Relaxed structures from a DFT study of Rh(cyclo[CCHCHCHCH])(CH2CHCHCH2) adsorbed on Rh(111)

They can include metastable forms and reference structures, such as a clean host or a free molecule. Learned potentials proposed many of the starting structures, and made any amorphous part.

A slab (C9H10Rh101), relaxed in rev-vdW-DF2 with the first 50 atoms held:
120
Lattice="13.4753 0 0 -6.7377 11.67 0 0 0 25" pbc="T T F"
Rh 0 1.556 6
Rh 2.695 1.556 6
Rh 5.39 1.556 6
Rh 8.085 1.556 6
Rh 10.78 1.556 6
Rh -1.347 3.89 6
Rh 1.348 3.89 6
Rh 4.043 3.89 6
Rh 6.738 3.89 6
Rh 9.433 3.89 6
Rh -2.695 6.224 6
Rh 0 6.224 6
Rh 2.695 6.224 6
Rh 5.39 6.224 6
Rh 8.085 6.224 6
Rh -4.043 8.558 6
Rh -1.347 8.558 6
Rh 1.348 8.558 6
Rh 4.043 8.558 6
Rh 6.738 8.558 6
Rh -5.39 10.892 6
Rh -2.695 10.892 6
Rh 0 10.892 6
Rh 2.695 10.892 6
Rh 5.39 10.892 6
Rh 1.348 0.778 8.2
Rh 4.043 0.778 8.2
Rh 6.738 0.778 8.2
Rh 9.433 0.778 8.2
Rh 12.128 0.778 8.2
Rh 0 3.112 8.2
Rh 2.695 3.112 8.2
Rh 5.39 3.112 8.2
Rh 8.085 3.112 8.2
Rh 10.78 3.112 8.2
Rh -1.347 5.446 8.2
Rh 1.348 5.446 8.2
Rh 4.043 5.446 8.2
Rh 6.738 5.446 8.2
Rh 9.433 5.446 8.2
Rh -2.695 7.78 8.2
Rh 0 7.78 8.2
Rh 2.695 7.78 8.2
Rh 5.39 7.78 8.2
Rh 8.085 7.78 8.2
Rh -4.043 10.114 8.2
Rh -1.347 10.114 8.2
Rh 1.348 10.114 8.2
Rh 4.043 10.114 8.2
Rh 6.738 10.114 8.2
Rh 5.394 0.006 10.356
Rh 8.095 0.015 10.386
Rh 1.342 2.33 10.355
Rh 4.048 2.334 10.358
Rh 6.751 2.341 10.382
Rh 9.434 2.329 10.383
Rh 12.127 2.327 10.355
Rh -0.008 4.667 10.356
Rh 2.699 4.668 10.354
Rh 5.409 4.664 10.382
Rh 8.083 4.66 10.381
Rh 10.769 4.661 10.366
Rh -1.354 6.997 10.356
Rh 1.346 7.003 10.353
Rh 4.045 7.004 10.356
Rh 6.734 7.01 10.374
Rh 9.421 6.997 10.356
Rh -2.701 9.335 10.355
Rh 0.001 9.341 10.354
Rh 5.39 9.346 10.387
Rh 8.072 9.334 10.363
Rh 2.702 9.353 10.37
Rh -4.056 11.665 10.361
Rh 4.061 11.66 10.381
Rh 6.717 11.657 10.387
Rh 5.346 1.538 12.521
Rh 0.005 1.579 12.526
Rh 2.687 1.562 12.527
Rh 10.85 1.598 12.508
Rh -1.34 3.901 12.521
Rh 1.345 3.895 12.526
Rh 4.012 3.897 12.518
Rh -2.692 6.23 12.523
Rh -0.003 6.226 12.527
Rh 2.679 6.216 12.524
Rh 5.367 6.231 12.523
Rh 8.092 6.256 12.521
Rh -1.356 8.549 12.526
Rh 1.332 8.541 12.528
Rh 4.007 8.534 12.524
Rh -4.028 8.557 12.516
Rh 2.653 10.822 12.548
Rh -5.375 10.919 12.512
Rh -2.704 10.886 12.525
Rh -0.031 10.857 12.526
Rh 9.435 3.889 12.602
Rh 6.739 8.561 12.604
Rh 8.033 1.534 12.672
Rh 6.708 3.922 12.708
Rh 5.358 10.867 12.89
Rh 9.97 0.646 14.564
C 8.914 3.546 14.638
C 7.21 1.89 14.715
C 8.645 2.079 14.678
C 7.599 4.206 14.732
C 6.829 8.888 14.671
C 6.565 3.214 14.758
C 6.352 10.269 14.776
H 7.87 8.746 14.989
H -6.373 11.043 14.992
H 6.716 0.986 15.073
H 7.475 5.226 15.102
H 6.153 8.138 15.107
H 5.567 3.372 15.171
H 9.78 3.97 15.158
C 5.008 10.534 15.189
H 4.362 9.652 15.266
C 11.333 0.025 15.957
H 12.101 0.785 16.152
H 3.96 11.468 16.827

A slab (C9H10Rh101), relaxed in rev-vdW-DF2 with the first 50 atoms held:
120
Lattice="13.4753 0 0 -6.7377 11.67 0 0 0 25" pbc="T T F"
Rh 0 1.556 6
Rh 2.695 1.556 6
Rh 5.39 1.556 6
Rh 8.085 1.556 6
Rh 10.78 1.556 6
Rh -1.347 3.89 6
Rh 1.348 3.89 6
Rh 4.043 3.89 6
Rh 6.738 3.89 6
Rh 9.433 3.89 6
Rh -2.695 6.224 6
Rh 0 6.224 6
Rh 2.695 6.224 6
Rh 5.39 6.224 6
Rh 8.085 6.224 6
Rh -4.043 8.558 6
Rh -1.347 8.558 6
Rh 1.348 8.558 6
Rh 4.043 8.558 6
Rh 6.738 8.558 6
Rh -5.39 10.892 6
Rh -2.695 10.892 6
Rh 0 10.892 6
Rh 2.695 10.892 6
Rh 5.39 10.892 6
Rh 1.348 0.778 8.2
Rh 4.043 0.778 8.2
Rh 6.738 0.778 8.2
Rh 9.433 0.778 8.2
Rh 12.128 0.778 8.2
Rh 0 3.112 8.2
Rh 2.695 3.112 8.2
Rh 5.39 3.112 8.2
Rh 8.085 3.112 8.2
Rh 10.78 3.112 8.2
Rh -1.347 5.446 8.2
Rh 1.348 5.446 8.2
Rh 4.043 5.446 8.2
Rh 6.738 5.446 8.2
Rh 9.433 5.446 8.2
Rh -2.695 7.78 8.2
Rh 0 7.78 8.2
Rh 2.695 7.78 8.2
Rh 5.39 7.78 8.2
Rh 8.085 7.78 8.2
Rh -4.043 10.114 8.2
Rh -1.347 10.114 8.2
Rh 1.348 10.114 8.2
Rh 4.043 10.114 8.2
Rh 6.738 10.114 8.2
Rh -0.005 0.014 10.371
Rh 2.691 0.002 10.354
Rh 5.388 0.001 10.356
Rh 8.091 0.002 10.355
Rh 10.783 0.015 10.382
Rh 1.332 2.329 10.369
Rh 4.035 2.336 10.353
Rh 6.742 2.333 10.356
Rh 9.448 2.331 10.37
Rh 12.124 2.333 10.38
Rh -2.682 4.654 10.382
Rh -0.014 4.658 10.377
Rh 2.683 4.668 10.366
Rh 5.388 4.675 10.36
Rh 8.096 4.66 10.366
Rh -4.039 6.997 10.357
Rh -1.347 6.997 10.353
Rh 1.347 6.999 10.355
Rh 4.041 7.024 10.377
Rh 6.739 7.001 10.351
Rh -2.697 9.336 10.358
Rh 0.002 9.337 10.354
Rh 2.709 9.337 10.385
Rh 5.373 9.334 10.386
Rh 8.079 9.339 10.355
Rh 8.051 1.545 12.519
Rh 2.705 1.551 12.524
Rh 5.38 1.558 12.527
Rh 1.377 3.906 12.518
Rh 4.046 3.878 12.524
Rh 6.726 3.89 12.526
Rh 9.4 3.895 12.523
Rh -2.696 6.248 12.522
Rh -0.009 6.243 12.525
Rh 2.682 6.219 12.528
Rh 5.408 6.213 12.52
Rh 8.092 6.219 12.525
Rh 1.321 8.547 12.526
Rh 6.763 8.535 12.521
Rh -4.038 8.554 12.528
Rh -1.353 8.561 12.526
Rh 5.493 10.831 12.502
Rh -5.36 10.889 12.523
Rh -2.692 10.889 12.526
Rh -0.021 10.891 12.524
Rh 2.603 10.87 12.525
Rh 0.007 1.541 12.61
Rh 10.746 1.549 12.712
Rh -1.332 3.918 12.699
Rh 4.025 8.553 12.843
C -0.55 1.821 14.644
C 4.073 7.38 14.641
Rh 4.14 11.17 14.556
C 11.508 1.36 14.684
C 10.657 2.532 14.742
C -0.598 3.294 14.718
H 3.267 6.634 14.749
C -1.965 3.728 14.764
H 5.064 6.958 14.87
H 9.628 2.535 15.104
H 0.244 3.895 15.067
H 0.229 1.269 15.183
H -2.3 4.686 15.164
C 3.774 8.68 15.177
H 2.726 8.881 15.427
H 5.817 9.253 15.652
C 4.766 9.532 15.785
C 4.421 10.648 16.59
H 3.417 10.726 17.023
H 5.208 11.173 17.132

A slab (C9H10Rh101), relaxed in rev-vdW-DF2 with the first 50 atoms held:
120
Lattice="13.4753 0 0 -6.7377 11.67 0 0 0 25" pbc="T T F"
Rh 0 1.556 6
Rh 2.695 1.556 6
Rh 5.39 1.556 6
Rh 8.085 1.556 6
Rh 10.78 1.556 6
Rh -1.347 3.89 6
Rh 1.348 3.89 6
Rh 4.043 3.89 6
Rh 6.738 3.89 6
Rh 9.433 3.89 6
Rh -2.695 6.224 6
Rh 0 6.224 6
Rh 2.695 6.224 6
Rh 5.39 6.224 6
Rh 8.085 6.224 6
Rh -4.043 8.558 6
Rh -1.347 8.558 6
Rh 1.348 8.558 6
Rh 4.043 8.558 6
Rh 6.738 8.558 6
Rh -5.39 10.892 6
Rh -2.695 10.892 6
Rh 0 10.892 6
Rh 2.695 10.892 6
Rh 5.39 10.892 6
Rh 1.348 0.778 8.2
Rh 4.043 0.778 8.2
Rh 6.738 0.778 8.2
Rh 9.433 0.778 8.2
Rh 12.128 0.778 8.2
Rh 0 3.112 8.2
Rh 2.695 3.112 8.2
Rh 5.39 3.112 8.2
Rh 8.085 3.112 8.2
Rh 10.78 3.112 8.2
Rh -1.347 5.446 8.2
Rh 1.348 5.446 8.2
Rh 4.043 5.446 8.2
Rh 6.738 5.446 8.2
Rh 9.433 5.446 8.2
Rh -2.695 7.78 8.2
Rh 0 7.78 8.2
Rh 2.695 7.78 8.2
Rh 5.39 7.78 8.2
Rh 8.085 7.78 8.2
Rh -4.043 10.114 8.2
Rh -1.347 10.114 8.2
Rh 1.348 10.114 8.2
Rh 4.043 10.114 8.2
Rh 6.738 10.114 8.2
Rh 2.686 0 10.383
Rh 5.39 0.005 10.369
Rh 8.087 0.012 10.375
Rh 1.335 2.323 10.37
Rh 4.058 2.326 10.375
Rh 6.727 2.321 10.388
Rh 9.427 2.319 10.383
Rh 12.133 2.322 10.373
Rh -0.003 4.663 10.353
Rh 2.694 4.662 10.355
Rh 5.39 4.667 10.353
Rh 8.083 4.66 10.356
Rh 10.776 4.652 10.357
Rh -4.043 7.003 10.353
Rh -1.348 6.995 10.354
Rh 1.348 7.002 10.356
Rh 4.047 7.01 10.357
Rh 6.74 7.018 10.363
Rh -2.7 9.337 10.352
Rh 0.002 9.342 10.356
Rh 2.7 9.344 10.358
Rh -5.393 9.354 10.376
Rh 5.395 9.359 10.386
Rh -6.734 11.668 10.383
Rh 4.057 11.666 10.38
Rh 10.748 1.566 12.521
Rh 2.688 1.7 12.485
Rh -1.348 3.901 12.526
Rh 1.335 3.926 12.524
Rh 4.058 3.933 12.527
Rh 6.733 3.918 12.518
Rh 9.428 3.892 12.527
Rh -2.693 6.205 12.525
Rh 0.001 6.224 12.526
Rh 2.698 6.231 12.529
Rh 5.393 6.233 12.527
Rh 8.091 6.214 12.527
Rh -4.017 8.524 12.517
Rh -1.336 8.52 12.523
Rh 1.353 8.543 12.527
Rh 4.028 8.546 12.529
Rh 6.752 8.528 12.521
Rh -2.608 10.785 12.511
Rh 0.017 10.861 12.522
Rh 2.695 10.873 12.526
Rh 0.013 1.574 12.62
Rh 8.044 1.546 12.652
Rh -5.35 10.88 12.708
Rh 5.382 10.889 12.719
Rh 5.346 1.52 12.777
Rh 3.192 0.427 14.469
C 1.249 0.019 14.714
C 12.348 0.183 14.741
C 0.108 0.983 14.662
C 7.44 1.503 14.688
C 6.003 1.799 14.838
C 7.419 10.357 14.753
C 5.949 10.459 14.777
H 5.758 2.862 14.99
H 7.734 0.516 15.073
H 11.401 0.591 15.099
H 8.094 2.303 15.071
H 7.947 9.469 15.104
H 0.173 1.948 15.178
H 5.31 9.677 15.189
C 5.131 0.883 15.55
H -1.192 11.554 15.738
C 3.947 1.269 16.247
H 3.688 2.332 16.304
H 3.619 0.663 17.096

A slab (C9H10Rh101), relaxed in rev-vdW-DF2 with the first 50 atoms held:
120
Lattice="13.4753 0 0 -6.7377 11.67 0 0 0 25" pbc="T T F"
Rh 0 1.556 6
Rh 2.695 1.556 6
Rh 5.39 1.556 6
Rh 8.085 1.556 6
Rh 10.78 1.556 6
Rh -1.347 3.89 6
Rh 1.348 3.89 6
Rh 4.043 3.89 6
Rh 6.738 3.89 6
Rh 9.433 3.89 6
Rh -2.695 6.224 6
Rh 0 6.224 6
Rh 2.695 6.224 6
Rh 5.39 6.224 6
Rh 8.085 6.224 6
Rh -4.043 8.558 6
Rh -1.347 8.558 6
Rh 1.348 8.558 6
Rh 4.043 8.558 6
Rh 6.738 8.558 6
Rh -5.39 10.892 6
Rh -2.695 10.892 6
Rh 0 10.892 6
Rh 2.695 10.892 6
Rh 5.39 10.892 6
Rh 1.348 0.778 8.2
Rh 4.043 0.778 8.2
Rh 6.738 0.778 8.2
Rh 9.433 0.778 8.2
Rh 12.128 0.778 8.2
Rh 0 3.112 8.2
Rh 2.695 3.112 8.2
Rh 5.39 3.112 8.2
Rh 8.085 3.112 8.2
Rh 10.78 3.112 8.2
Rh -1.347 5.446 8.2
Rh 1.348 5.446 8.2
Rh 4.043 5.446 8.2
Rh 6.738 5.446 8.2
Rh 9.433 5.446 8.2
Rh -2.695 7.78 8.2
Rh 0 7.78 8.2
Rh 2.695 7.78 8.2
Rh 5.39 7.78 8.2
Rh 8.085 7.78 8.2
Rh -4.043 10.114 8.2
Rh -1.347 10.114 8.2
Rh 1.348 10.114 8.2
Rh 4.043 10.114 8.2
Rh 6.738 10.114 8.2
Rh 4.043 11.66 10.342
Rh 2.694 0 10.357
Rh 5.392 0 10.358
Rh 8.098 0.002 10.368
Rh 13.465 0.002 10.366
Rh 1.341 2.334 10.351
Rh 4.043 2.337 10.353
Rh 6.745 2.334 10.352
Rh 9.44 2.339 10.371
Rh 12.119 2.339 10.374
Rh -0.019 4.658 10.389
Rh 2.692 4.673 10.359
Rh 5.394 4.674 10.36
Rh 8.104 4.657 10.387
Rh 10.781 4.659 10.389
Rh -1.349 6.996 10.359
Rh 1.348 7 10.357
Rh 4.042 7.026 10.382
Rh 6.738 7 10.358
Rh 9.435 6.995 10.36
Rh -2.695 9.334 10.358
Rh 0.007 9.335 10.358
Rh 2.71 9.34 10.388
Rh 5.381 9.337 10.376
Rh 8.079 9.335 10.357
Rh 0.043 1.55 12.516
Rh 8.043 1.55 12.519
Rh 2.707 1.556 12.525
Rh 5.379 1.557 12.527
Rh 10.786 1.556 12.527
Rh 1.368 3.892 12.526
Rh 4.044 3.885 12.528
Rh 6.718 3.89 12.527
Rh 0.009 6.238 12.528
Rh 2.691 6.213 12.525
Rh 5.395 6.213 12.521
Rh 8.08 6.237 12.524
Rh -2.691 6.27 12.526
Rh -4.043 8.567 12.528
Rh -1.346 8.568 12.529
Rh 1.339 8.55 12.528
Rh 6.743 8.552 12.524
Rh -5.378 10.893 12.526
Rh -2.694 10.893 12.527
Rh -0.01 10.893 12.527
Rh 5.435 10.874 12.543
Rh 2.649 10.877 12.551
Rh -1.321 3.908 12.727
Rh 9.408 3.909 12.723
Rh 4.044 8.549 12.732
C 10.754 2.035 14.531
Rh 4.017 11.658 14.582
C -1.534 2.917 14.684
C 9.582 2.935 14.683
C -1.965 4.283 14.79
C 10.034 4.294 14.788
C 4.016 8.265 14.844
H -0.564 2.549 15.024
H 8.606 2.581 15.022
H 4.759 7.468 14.993
H 2.997 7.915 15.067
H -1.378 5.088 15.233
H 9.458 5.11 15.225
C 4.365 9.506 15.517
H 5.428 9.685 15.716
H 2.356 10.046 16.114
C 3.412 10.333 16.158
C 3.793 11.591 16.703
H 11.547 0.064 17.086
H 9.769 0.553 17.161
